Relaxed structures from a DFT study of Ti on Ru's site at the basal ⟨a⟩ edge dislocation in Ru (P63/mmc)

They can include metastable forms and reference structures, such as a clean host or a free molecule. Learned potentials proposed many of the starting structures, and made any amorphous part.

The defect in the perfect supercell (Ru255Ti), relaxed in PBEsol with the first 18 atoms held:
256
Lattice="21.528 0 0 10.764 16.9908 0 0 0 9.3219" pbc="T T T"
Ru 9.419 6.372 0.775
Ru 12.11 6.372 0.775
Ru 20.183 10.619 0.775
Ru 22.874 10.619 0.775
Ru 10.764 0 1.555
Ru 10.764 4.248 1.555
Ru 21.528 12.743 1.555
Ru 10.764 2.124 3.106
Ru 21.528 14.867 3.106
Ru 9.419 6.372 5.436
Ru 12.11 6.372 5.436
Ru 20.183 10.619 5.436
Ru 22.874 10.619 5.436
Ru 10.764 0 6.216
Ru 10.764 4.248 6.216
Ru 21.528 12.743 6.216
Ru 10.764 2.124 7.767
Ru 21.528 14.867 7.767
Ru 4.039 2.126 0.773
Ru 6.73 2.124 0.775
Ru 9.418 2.124 0.775
Ru 12.109 2.124 0.776
Ru 14.797 2.124 0.775
Ru 17.489 2.127 0.775
Ru 20.177 2.142 0.775
Ru 22.879 2.143 0.773
Ru 4.039 6.374 0.775
Ru 6.728 6.372 0.775
Ru 14.8 6.372 0.775
Ru 17.49 6.374 0.775
Ru 20.183 6.372 0.776
Ru 22.874 6.372 0.776
Ru 6.725 10.617 0.774
Ru 9.418 10.62 0.775
Ru 12.11 10.619 0.776
Ru 14.803 10.617 0.775
Ru 17.492 10.619 0.775
Ru 25.564 10.619 0.775
Ru 9.414 14.85 0.773
Ru 12.114 14.849 0.774
Ru 14.803 14.864 0.774
Ru 17.494 14.867 0.775
Ru 20.181 14.867 0.776
Ru 22.873 14.867 0.775
Ru 25.561 14.867 0.775
Ru 28.253 14.865 0.774
Ti -0.001 -0.001 1.555
Ru 2.708 -0.001 1.562
Ru 5.385 0 1.553
Ru 8.073 0 1.555
Ru 13.456 0 1.554
Ru 16.143 0 1.554
Ru 18.821 0 1.562
Ru 5.385 4.249 1.556
Ru 8.075 4.247 1.555
Ru 13.455 4.247 1.555
Ru 16.144 4.249 1.555
Ru 21.528 4.232 1.555
Ru 2.697 4.256 1.56
Ru 18.833 4.257 1.56
Ru 5.383 8.495 1.556
Ru 8.073 8.494 1.556
Ru 10.764 8.503 1.555
Ru 13.456 8.494 1.555
Ru 16.147 8.495 1.556
Ru 18.838 8.497 1.556
Ru 21.529 8.488 1.555
Ru 24.22 8.496 1.556
Ru 8.068 12.734 1.56
Ru 13.46 12.734 1.559
Ru 16.149 12.742 1.555
Ru 18.838 12.744 1.554
Ru 24.218 12.744 1.555
Ru 26.908 12.742 1.556
Ru 10.764 12.758 1.554
Ru 2.686 2.119 3.102
Ru 5.382 2.124 3.106
Ru 8.072 2.125 3.105
Ru 13.455 2.125 3.106
Ru 16.145 2.124 3.106
Ru 18.841 2.12 3.104
Ru 21.529 2.141 3.11
Ru 5.383 6.372 3.106
Ru 8.073 6.372 3.105
Ru 10.764 6.371 3.104
Ru 13.455 6.372 3.106
Ru 16.145 6.372 3.106
Ru 18.838 6.369 3.105
Ru 21.529 6.372 3.106
Ru 24.218 6.369 3.105
Ru 8.073 10.622 3.105
Ru 10.764 10.62 3.105
Ru 13.454 10.622 3.105
Ru 16.147 10.62 3.106
Ru 18.837 10.619 3.106
Ru 21.528 10.62 3.104
Ru 24.219 10.619 3.105
Ru 26.909 10.62 3.106
Ru 10.764 14.849 3.112
Ru 13.449 14.871 3.103
Ru 16.146 14.867 3.106
Ru 18.837 14.866 3.105
Ru 24.219 14.866 3.105
Ru 26.91 14.867 3.106
Ru 29.606 14.871 3.103
Ru 1.361 0.001 3.892
Ru 4.036 0 3.888
Ru 6.73 -0.001 3.886
Ru 9.419 0 3.885
Ru 12.11 0 3.885
Ru 14.799 0 3.886
Ru 17.493 0 3.888
Ru 20.168 0 3.892
Ru 4.037 4.246 3.885
Ru 6.728 4.247 3.885
Ru 9.419 4.248 3.886
Ru 12.109 4.247 3.886
Ru 14.8 4.247 3.886
Ru 17.492 4.247 3.885
Ru 20.177 4.256 3.886
Ru 22.881 4.257 3.887
Ru 6.728 8.495 3.886
Ru 9.418 8.493 3.885
Ru 12.111 8.493 3.885
Ru 14.801 8.495 3.885
Ru 17.492 8.495 3.885
Ru 20.183 8.497 3.885
Ru 22.875 8.497 3.885
Ru 25.565 8.495 3.886
Ru 9.412 12.734 3.885
Ru 12.116 12.734 3.886
Ru 14.801 12.744 3.885
Ru 17.492 12.743 3.885
Ru 20.184 12.743 3.886
Ru 22.874 12.743 3.886
Ru 25.564 12.743 3.886
Ru 28.256 12.745 3.886
Ru 1.347 2.127 5.437
Ru 4.038 2.124 5.435
Ru 6.729 2.124 5.436
Ru 9.418 2.124 5.436
Ru 12.109 2.124 5.436
Ru 14.798 2.124 5.436
Ru 17.489 2.125 5.435
Ru 20.181 2.127 5.437
Ru 4.038 6.373 5.436
Ru 6.728 6.371 5.435
Ru 14.8 6.371 5.435
Ru 17.491 6.372 5.436
Ru 20.182 6.375 5.438
Ru 22.875 6.375 5.438
Ru 6.727 10.619 5.436
Ru 9.418 10.616 5.437
Ru 12.111 10.616 5.438
Ru 14.801 10.618 5.436
Ru 17.492 10.62 5.435
Ru 25.564 10.62 5.435
Ru 9.417 14.863 5.437
Ru 12.111 14.864 5.437
Ru 14.803 14.866 5.436
Ru 17.493 14.867 5.436
Ru 20.182 14.867 5.436
Ru 22.873 14.867 5.436
Ru 25.563 14.867 5.436
Ru 28.253 14.867 5.436
Ru 0 0 6.215
Ru 2.692 -0.001 6.218
Ru 5.388 0 6.217
Ru 8.075 0 6.216
Ru 13.454 0 6.216
Ru 16.141 0 6.216
Ru 18.836 0 6.218
Ru 2.693 4.25 6.216
Ru 5.383 4.248 6.216
Ru 8.074 4.248 6.216
Ru 13.454 4.248 6.216
Ru 16.146 4.248 6.217
Ru 18.835 4.249 6.216
Ru 21.529 4.248 6.216
Ru 5.383 8.495 6.216
Ru 8.073 8.495 6.216
Ru 10.765 8.494 6.216
Ru 13.456 8.495 6.216
Ru 16.147 8.496 6.216
Ru 18.837 8.496 6.216
Ru 21.529 8.497 6.217
Ru 24.22 8.495 6.216
Ru 8.071 12.741 6.216
Ru 10.765 12.742 6.216
Ru 13.458 12.741 6.216
Ru 16.147 12.743 6.216
Ru 18.839 12.742 6.216
Ru 24.219 12.742 6.216
Ru 26.91 12.743 6.217
Ru 2.693 2.128 7.767
Ru 5.381 2.125 7.766
Ru 8.073 2.124 7.765
Ru 13.454 2.124 7.766
Ru 16.146 2.125 7.767
Ru 18.835 2.128 7.768
Ru 21.528 2.119 7.772
Ru 5.382 6.372 7.766
Ru 8.073 6.371 7.766
Ru 10.764 6.372 7.766
Ru 13.454 6.371 7.766
Ru 16.146 6.372 7.766
Ru 18.835 6.375 7.765
Ru 21.528 6.37 7.768
Ru 24.221 6.375 7.766
Ru 8.071 10.616 7.765
Ru 10.764 10.621 7.768
Ru 13.456 10.616 7.765
Ru 16.147 10.619 7.766
Ru 18.838 10.62 7.767
Ru 21.528 10.619 7.767
Ru 24.218 10.62 7.766
Ru 26.91 10.619 7.766
Ru 10.764 14.872 7.773
Ru 13.457 14.863 7.767
Ru 16.146 14.866 7.766
Ru 18.837 14.867 7.765
Ru 24.219 14.867 7.766
Ru 26.911 14.867 7.767
Ru 29.599 14.863 7.768
Ru 1.347 0 8.533
Ru 4.035 0 8.544
Ru 6.729 0 8.546
Ru 9.418 0 8.546
Ru 12.11 0 8.547
Ru 14.8 0 8.546
Ru 17.494 0 8.545
Ru 20.181 0 8.532
Ru 4.037 4.25 8.547
Ru 6.728 4.248 8.547
Ru 9.419 4.247 8.547
Ru 12.109 4.248 8.547
Ru 14.801 4.248 8.547
Ru 17.491 4.249 8.546
Ru 20.185 4.257 8.541
Ru 22.872 4.256 8.54
Ru 6.728 8.494 8.546
Ru 9.419 8.493 8.546
Ru 12.109 8.494 8.546
Ru 14.802 8.494 8.547
Ru 17.492 8.496 8.547
Ru 20.184 8.497 8.546
Ru 22.874 8.497 8.546
Ru 25.565 8.497 8.547
Ru 9.421 12.733 8.54
Ru 12.107 12.734 8.54
Ru 14.801 12.741 8.547
Ru 17.492 12.742 8.547
Ru 20.184 12.743 8.546
Ru 22.873 12.743 8.547
Ru 25.565 12.742 8.547
Ru 28.255 12.741 8.547
